Relaxed structures from a DFT study of Pt on Si's site at the 30° Shockley partial in Si (Fd-3m)

They can include metastable forms and reference structures, such as a clean host or a free molecule. Learned potentials proposed many of the starting structures, and made any amorphous part.

The defect in the dipole's cell (PtSi575), relaxed in r2SCAN:
576
Lattice="20.5541 -18.8822 0.9265 19.5229 18.8822 -0.7957 0 0 15.3992" pbc="T T T"
Si 11.992 9.032 -0.329
Si 27.569 9.826 -0.254
Si 16.501 5.888 -0.156
Si 25.387 6.67 -0.164
Si 25.365 9.02 -0.178
Si 14.232 9.813 -0.213
Si 14.257 12.184 -0.201
Si 16.553 3.532 -0.087
Si 23.234 3.529 -0.063
Si 23.177 5.882 -0.12
Si 18.727 6.666 -0.125
Si 18.708 9.022 -0.144
Si 20.932 9.805 -0.135
Si 20.94 12.162 -0.11
Si 23.159 12.949 -0.132
Si 16.502 12.95 -0.128
Si 16.556 15.308 -0.058
Si 23.192 15.306 -0.068
Si 21.025 2.739 -0.044
Si 18.796 16.102 -0.028
Si 12.381 -0.41 0.141
Si 18.923 -0.399 0.082
Si 14.553 0.389 0.067
Si 21.129 0.385 0.065
Si 25.774 -2.746 0.248
Si 12.425 -2.778 0.268
Si 10.29 -6.033 0.442
Si 10.286 -3.725 0.439
Si 30.359 -3.404 0.399
Si 30.344 -5.814 0.479
Si 8.05 -6.724 0.56
Si 5.876 -2.771 0.672
Si 32.673 -2.653 0.654
Si 5.946 -0.39 0.847
Si 3.779 0.409 0.939
Si 39.52 -0.412 1.07
Si 37.318 0.387 1.112
Si 4.059 2.764 1.162
Si 6.329 3.531 1.241
Pt 32.764 -0.395 1.309
Si 6.376 5.896 1.316
Si 33.115 3.602 1.463
Si 33.135 5.943 1.494
Si 8.626 6.652 1.512
Si 28.705 6.718 1.627
Si 28.691 9.056 1.642
Si 10.877 9.853 1.566
Si 9.184 -0.622 1.718
Si 10.95 2.695 1.677
Si 30.911 2.869 1.719
Si 13.136 5.88 1.674
Si 26.511 5.895 1.75
Si 15.357 9.033 1.725
Si 13.174 3.517 1.758
Si 26.559 3.541 1.806
Si 19.846 5.879 1.809
Si 15.367 6.669 1.752
Si 22.063 6.663 1.804
Si 22.04 9.016 1.787
Si 17.59 9.809 1.776
Si 24.256 9.8 1.755
Si 24.255 12.149 1.775
Si 17.606 12.168 1.801
Si 19.836 12.953 1.823
Si 24.497 0.39 1.945
Si 17.684 2.743 1.86
Si 24.36 2.743 1.861
Si 19.902 3.525 1.869
Si 19.883 15.31 1.892
Si 22.109 16.106 1.879
Si 15.601 -0.4 2.041
Si 22.288 -0.401 1.979
Si 28.933 -0.367 1.975
Si 11.246 0.368 2.037
Si 17.808 0.39 2.003
Si 17.948 -16.127 2.104
Si 20.176 -15.324 2.082
Si 20.186 -3.536 2.111
Si 15.73 -2.754 2.128
Si 22.405 -2.754 2.115
Si 20.233 -12.967 2.155
Si 15.82 -12.159 2.212
Si 22.465 -12.18 2.167
Si 15.824 -9.81 2.235
Si 22.488 -9.82 2.196
Si 18.039 -9.027 2.195
Si 24.722 -9.038 2.239
Si 18.02 -6.674 2.181
Si 24.719 -6.675 2.216
Si 13.574 -5.905 2.247
Si 20.238 -5.891 2.168
Si 13.531 -3.552 2.194
Si 26.932 -3.52 2.205
Si 26.954 -5.884 2.29
Si 9.17 -2.882 2.33
Si 29.167 -2.695 2.281
Si 29.203 -9.845 2.393
Si 11.391 -9.065 2.358
Si 11.378 -6.727 2.376
Si 31.451 -6.64 2.443
Si 6.944 -5.954 2.503
Si 6.961 -3.616 2.546
Si 30.999 0.646 2.49
Si 33.685 -5.85 2.616
Si 33.729 -3.451 2.665
Si 7.252 0.367 2.695
Si 36.001 -2.756 2.792
Si 2.704 -0.407 2.855
Si 0.51 0.398 2.904
Si 36.147 -0.392 2.991
Si 7.475 2.708 3.148
Si 33.955 0.463 3.173
Si 34.173 2.811 3.374
Si 32.03 6.718 3.442
Si 9.747 3.435 3.532
Si 9.753 5.827 3.471
Si 11.992 9.038 3.518
Si 29.792 3.733 3.596
Si 29.788 6.039 3.57
Si 11.988 6.654 3.569
Si 14.226 9.836 3.626
Si 27.584 9.813 3.594
Si 14.242 12.215 3.635
Si 14.32 2.736 3.725
Si 27.661 2.774 3.739
Si 16.497 5.883 3.692
Si 23.187 5.881 3.727
Si 18.724 6.664 3.724
Si 25.397 6.674 3.681
Si 18.708 9.021 3.703
Si 25.372 9.024 3.669
Si 20.932 9.806 3.713
Si 20.946 12.164 3.736
Si 16.49 12.966 3.72
Si 23.168 12.951 3.715
Si 21.033 2.74 3.802
Si 16.546 3.525 3.764
Si 23.241 3.527 3.782
Si 16.54 15.327 3.793
Si 23.214 15.309 3.775
Si 18.779 16.11 3.826
Si 18.964 -0.397 3.918
Si 25.558 -0.398 3.91
Si 14.442 0.386 3.948
Si 21.17 0.387 3.899
Si 27.741 0.408 3.857
Si 21.266 -16.118 3.997
Si 23.51 -15.323 4.02
Si 19.063 -2.75 4.025
Si 12.229 -0.428 4.046
Si 16.874 -15.311 4.056
Si 16.912 -12.954 4.12
Si 23.572 -12.963 4.094
Si 19.134 -12.171 4.089
Si 19.147 -9.814 4.117
Si 21.372 -9.032 4.118
Si 21.357 -6.675 4.101
Si 16.907 -5.892 4.107
Si 23.585 -5.896 4.126
Si 16.854 -3.539 4.052
Si 23.54 -3.538 4.06
Si 12.418 -2.774 4.125
Si 25.766 -2.745 4.095
Si 25.815 -12.187 4.158
Si 25.845 -9.819 4.178
Si 14.716 -9.028 4.171
Si 14.697 -6.679 4.16
Si 28.099 -6.655 4.244
Si 12.511 -9.832 4.256
Si 28.086 -9.036 4.292
Si 10.248 -5.914 4.298
Si 30.336 -5.829 4.337
Si 10.228 -3.553 4.301
Si 30.355 -3.437 4.277
Si 8.048 -6.723 4.411
Si 5.917 -2.792 4.512
Si 32.63 -2.692 4.627
Si 6.126 -0.429 4.633
Si 3.916 0.391 4.739
Si 39.44 -0.402 4.928
Si 30.906 0.664 4.9
Si 37.228 0.405 4.983
Si 4.078 2.755 5
Si 32.955 -0.373 5.117
Si 6.342 3.519 5.074
Si 6.383 5.887 5.156
Si 33.121 3.654 5.313
Si 33.135 5.981 5.359
Si 8.63 6.646 5.357
Si 10.875 9.845 5.417
Si 10.922 2.68 5.542
Si 30.919 2.923 5.457
Si 13.127 5.87 5.524
Si 28.696 6.734 5.53
Si 28.688 9.068 5.519
Si 13.159 3.502 5.611
Si 26.502 5.903 5.608
Si 15.36 6.666 5.595
Si 22.066 6.662 5.649
Si 15.353 9.033 5.561
Si 22.041 9.015 5.633
Si 17.589 9.807 5.62
Si 24.256 9.797 5.603
Si 24.252 12.146 5.628
Si 17.608 12.167 5.639
Si 17.689 2.743 5.705
Si 24.349 2.745 5.719
Si 19.905 3.525 5.715
Si 26.544 3.55 5.659
Si 19.849 5.879 5.654
Si 19.839 12.953 5.664
Si 19.892 15.311 5.729
Si 22.119 16.107 5.716
Si 15.637 -0.401 5.846
Si 28.957 -0.351 5.756
Si 17.834 0.391 5.823
Si 24.463 0.391 5.833
Si 20.171 -15.322 5.937
Si 22.263 -0.402 5.853
Si 17.938 -16.116 5.964
Si 20.23 -12.963 6.006
Si 22.461 -12.176 6.02
Si 22.486 -9.816 6.046
Si 18.042 -9.021 6.048
Si 18.019 -6.669 6.035
Si 20.237 -5.889 6.021
Si 13.538 -3.555 6.043
Si 20.184 -3.535 5.963
Si 15.735 -2.754 5.97
Si 22.402 -2.754 5.966
Si 11.091 0.348 5.987
Si 15.827 -12.146 6.063
Si 15.826 -9.799 6.089
Si 24.721 -9.035 6.091
Si 24.718 -6.671 6.067
Si 13.579 -5.907 6.09
Si 26.952 -5.88 6.139
Si 26.924 -3.512 6.06
Si 29.157 -2.688 6.131
Si 29.202 -9.853 6.242
Si 11.39 -9.065 6.186
Si 11.382 -6.728 6.179
Si 31.447 -6.654 6.301
Si 9.146 -2.875 6.308
Si 6.939 -5.958 6.358
Si 6.945 -3.621 6.423
Si 33.691 -5.889 6.494
Si 33.726 -3.519 6.564
Si 2.755 -0.404 6.641
Si 7.089 0.393 6.646
Si 35.991 -2.762 6.659
Si 0.554 0.399 6.699
Si 36.152 -0.399 6.931
Si 9.141 -0.621 6.959
Si 7.445 2.723 7.018
Si 33.958 0.43 7.092
Si 34.158 2.791 7.203
Si 9.744 5.829 7.324
Si 32.025 6.736 7.305
Si 9.73 3.44 7.388
Si 29.836 3.586 7.441
Si 29.821 5.938 7.423
Si 11.984 6.648 7.42
Si 11.993 9.027 7.367
Si 27.568 9.83 7.449
Si 16.502 5.887 7.536
Si 25.385 6.673 7.536
Si 18.709 9.021 7.549
Si 25.364 9.022 7.522
Si 14.234 9.807 7.478
Si 14.261 12.173 7.488
Si 14.333 2.736 7.57
Si 27.656 2.774 7.583
Si 16.554 3.531 7.608
Si 23.23 3.529 7.635
Si 23.176 5.882 7.579
Si 18.729 6.665 7.571
Si 20.933 9.805 7.561
Si 20.941 12.162 7.583
Si 16.503 12.949 7.566
Si 23.16 12.949 7.564
Si 16.56 15.308 7.635
Si 23.195 15.306 7.626
Si 25.626 -0.394 7.749
Si 27.827 0.426 7.676
Si 21.023 2.739 7.655
Si 18.802 16.103 7.67
Si 21.28 -16.118 7.839
Si 12.381 -0.411 7.841
Si 18.924 -0.398 7.779
Si 14.555 0.389 7.767
Si 21.131 0.386 7.76
Si 16.858 -15.312 7.914
Si 23.522 -15.327 7.859
Si 23.577 -12.967 7.938
Si 19.131 -12.173 7.942
Si 16.846 -3.535 7.905
Si 23.536 -3.536 7.91
Si 19.056 -2.75 7.877
Si 25.761 -2.746 7.948
Si 16.908 -12.956 7.975
Si 25.82 -12.196 8.001
Si 19.147 -9.816 7.968
Si 25.844 -9.827 8.026
Si 14.71 -9.028 8.025
Si 21.371 -9.033 7.969
Si 14.687 -6.679 8.014
Si 21.358 -6.675 7.952
Si 16.898 -5.889 7.959
Si 23.584 -5.894 7.976
Si 12.425 -2.779 7.968
Si 12.493 -9.805 8.114
Si 28.083 -9.043 8.14
Si 28.089 -6.662 8.093
Si 10.292 -6.035 8.144
Si 10.287 -3.726 8.14
Si 30.33 -3.446 8.133
Si 30.324 -5.838 8.189
Si 8.05 -6.722 8.262
Si 5.878 -2.773 8.368
Si 32.601 -2.715 8.497
Si 5.943 -0.392 8.539
Si 3.775 0.409 8.627
Si 39.554 -0.412 8.759
Si 37.369 0.395 8.808
Si 4.056 2.761 8.86
Si 6.327 3.527 8.939
Si 32.816 -0.38 8.997
Si 6.373 5.891 9.014
Si 33.115 3.612 9.169
Si 33.133 5.95 9.203
Si 8.623 6.644 9.211
Si 28.696 6.734 9.342
Si 10.875 9.835 9.265
Si 9.181 -0.623 9.415
Si 10.949 2.693 9.376
Si 30.907 2.882 9.388
Si 13.137 5.877 9.371
Si 15.37 6.66 9.446
Si 15.363 9.018 9.414
Si 28.687 9.068 9.351
Si 13.174 3.514 9.457
Si 26.546 3.55 9.51
Si 19.845 5.88 9.508
Si 26.504 5.903 9.454
Si 22.063 6.663 9.504
Si 22.039 9.016 9.486
Si 17.594 9.801 9.47
Si 24.255 9.8 9.455
Si 24.254 12.15 9.474
Si 17.614 12.159 9.491
Si 19.841 12.948 9.518
Si 17.684 2.745 9.56
Si 24.35 2.746 9.564
Si 19.902 3.525 9.569
Si 19.893 15.306 9.585
Si 22.116 16.105 9.576
Si 15.604 -0.399 9.741
Si 22.274 -0.401 9.684
Si 28.832 -0.377 9.665
Si 11.244 0.367 9.736
Si 17.811 0.392 9.703
Si 24.475 0.392 9.654
Si 17.962 -16.118 9.804
Si 20.186 -15.321 9.782
Si 20.182 -3.536 9.812
Si 15.731 -2.753 9.829
Si 22.399 -2.754 9.815
Si 20.237 -12.964 9.854
Si 15.821 -12.157 9.917
Si 22.467 -12.181 9.867
Si 15.823 -9.808 9.939
Si 22.486 -9.821 9.896
Si 18.039 -9.027 9.897
Si 24.719 -9.043 9.94
Si 18.019 -6.674 9.882
Si 24.71 -6.68 9.917
Si 13.574 -5.904 9.949
Si 20.236 -5.891 9.869
Si 13.532 -3.551 9.895
Si 26.903 -3.529 9.911
Si 26.941 -5.892 9.991
Si 9.17 -2.882 10.029
Si 29.126 -2.708 9.989
Si 30.893 0.617 9.977
Si 29.2 -9.856 10.093
Si 11.39 -9.062 10.07
Si 11.379 -6.724 10.083
Si 31.452 -6.666 10.144
Si 6.943 -5.954 10.205
Si 6.96 -3.615 10.246
Si 33.704 -5.918 10.33
Si 33.751 -3.556 10.389
Si 7.245 0.365 10.392
Si 36.017 -2.785 10.494
Si 2.72 -0.409 10.552
Si 0.532 0.395 10.601
Si 36.294 -0.431 10.716
Si 34.133 0.37 10.826
Si 7.472 2.705 10.848
Si 34.198 2.749 11.036
Si 9.745 3.43 11.232
Si 9.751 5.822 11.171
Si 32.034 6.702 11.156
Si 11.993 9.024 11.218
Si 29.796 3.713 11.282
Si 29.79 6.023 11.27
Si 11.987 6.644 11.269
Si 14.237 9.794 11.325
Si 27.581 9.816 11.302
Si 14.267 12.155 11.332
Si 14.32 2.736 11.425
Si 27.656 2.77 11.432
Si 16.496 5.883 11.393
Si 23.184 5.883 11.43
Si 18.723 6.663 11.424
Si 25.394 6.677 11.386
Si 18.708 9.02 11.403
Si 25.369 9.027 11.372
Si 20.932 9.805 11.413
Si 20.946 12.163 11.436
Si 16.504 12.937 11.417
Si 23.168 12.95 11.415
Si 21.031 2.741 11.505
Si 16.546 3.525 11.464
Si 23.239 3.528 11.487
Si 16.565 15.293 11.484
Si 23.214 15.308 11.476
Si 18.798 16.099 11.523
Si 18.963 -0.396 11.623
Si 25.532 -0.399 11.622
Si 14.442 0.386 11.647
Si 21.169 0.388 11.608
Si 27.704 0.404 11.56
Si 21.269 -16.119 11.699
Si 23.511 -15.324 11.721
Si 19.062 -2.75 11.727
Si 12.228 -0.427 11.746
Si 16.879 -15.323 11.756
Si 16.915 -12.965 11.821
Si 23.572 -12.965 11.795
Si 19.134 -12.176 11.79
Si 19.145 -9.819 11.818
Si 21.369 -9.036 11.818
Si 21.353 -6.679 11.802
Si 16.906 -5.893 11.808
Si 23.578 -5.9 11.827
Si 16.853 -3.54 11.754
Si 23.528 -3.543 11.762
Si 12.418 -2.773 11.825
Si 25.747 -2.748 11.799
Si 25.815 -12.191 11.858
Si 25.842 -9.824 11.878
Si 14.715 -9.032 11.875
Si 14.696 -6.682 11.862
Si 28.092 -6.666 11.94
Si 12.513 -9.844 11.964
Si 28.082 -9.045 11.99
Si 10.245 -5.91 12
Si 30.33 -5.85 12.03
Si 10.226 -3.55 12.003
Si 30.343 -3.464 11.965
Si 8.046 -6.72 12.116
Si 5.917 -2.791 12.213
Si 32.632 -2.763 12.3
Si 6.125 -0.429 12.336
Si 3.916 0.39 12.445
Si 30.957 0.594 12.433
Si 39.499 -0.416 12.642
Si 33.005 -0.447 12.706
Si 37.307 0.382 12.694
Si 4.077 2.754 12.702
Si 6.341 3.518 12.775
Si 6.382 5.886 12.857
Si 33.143 3.563 13.005
Si 30.935 2.844 13.108
Si 33.146 5.915 13.056
Si 8.629 6.643 13.057
Si 10.874 9.836 13.116
Si 10.921 2.68 13.242
Si 13.127 5.869 13.227
Si 28.703 6.717 13.233
Si 28.691 9.056 13.22
Si 13.159 3.501 13.312
Si 26.504 5.898 13.308
Si 15.362 6.66 13.302
Si 15.356 9.024 13.273
Si 22.038 9.016 13.336
Si 17.591 9.801 13.324
Si 24.253 9.798 13.306
Si 24.25 12.147 13.33
Si 17.612 12.16 13.347
Si 29.001 -0.359 13.406
Si 17.688 2.745 13.408
Si 24.353 2.744 13.421
Si 19.904 3.526 13.417
Si 26.55 3.545 13.358
Si 19.847 5.88 13.357
Si 22.064 6.663 13.351
Si 19.841 12.949 13.369
Si 19.894 15.306 13.434
Si 22.121 16.106 13.42
Si 15.635 -0.4 13.546
Si 17.832 0.392 13.526
Si 20.17 -15.326 13.641
Si 22.266 -0.402 13.565
Si 24.468 0.39 13.551
Si 17.942 -16.132 13.666
Si 20.23 -12.968 13.708
Si 22.461 -12.178 13.721
Si 22.486 -9.818 13.747
Si 18.038 -9.031 13.748
Si 18.017 -6.676 13.736
Si 20.234 -5.893 13.722
Si 13.537 -3.555 13.743
Si 20.181 -3.538 13.665
Si 15.735 -2.754 13.67
Si 22.399 -2.756 13.671
Si 11.09 0.349 13.687
Si 15.823 -12.167 13.763
Si 15.823 -9.815 13.789
Si 24.72 -9.037 13.791
Si 24.717 -6.674 13.766
Si 13.578 -5.908 13.79
Si 26.952 -5.881 13.836
Si 26.92 -3.515 13.752
Si 29.155 -2.693 13.812
Si 29.201 -9.857 13.941
Si 11.39 -9.067 13.886
Si 11.381 -6.73 13.879
Si 31.448 -6.665 13.994
Si 9.144 -2.872 14.008
Si 6.936 -5.955 14.061
Si 6.943 -3.619 14.126
Si 33.706 -5.948 14.17
Si 33.757 -3.598 14.212
Si 36.014 -2.802 14.336
Si 7.088 0.394 14.349
Si 2.763 -0.406 14.357
Si 0.565 0.394 14.423
Si 36.174 -0.443 14.592
Si 9.14 -0.619 14.662
Si 7.445 2.724 14.719
Si 33.934 0.229 14.766
Si 34.124 2.658 14.923
Si 9.745 5.831 15.026
Si 32.033 6.712 14.989
Si 9.731 3.442 15.089
Si 29.868 3.525 15.125
Si 29.839 5.892 15.112
Si 11.984 6.651 15.122
Si 14.332 2.736 15.271
Si 27.673 2.762 15.277
Si 27.907 0.42 15.369
Si 21.28 -16.12 15.543
Si 25.677 -0.394 15.451
Si 16.821 -15.363 15.613
Si 23.522 -15.325 15.562
Si 23.579 -12.965 15.639
Si 19.117 -12.192 15.641
Si 16.845 -3.538 15.605
Si 23.544 -3.535 15.61
Si 19.054 -2.752 15.578
Si 16.892 -12.992 15.674
Si 25.823 -12.192 15.702
Si 19.14 -9.829 15.667
Si 25.849 -9.82 15.725
Si 14.709 -9.034 15.722
Si 21.367 -9.039 15.668
Si 14.685 -6.684 15.712
Si 21.358 -6.679 15.651
Si 16.896 -5.892 15.659
Si 23.587 -5.895 15.676
Si 12.496 -9.822 15.804
Si 28.091 -9.033 15.838
Si 28.102 -6.647 15.788
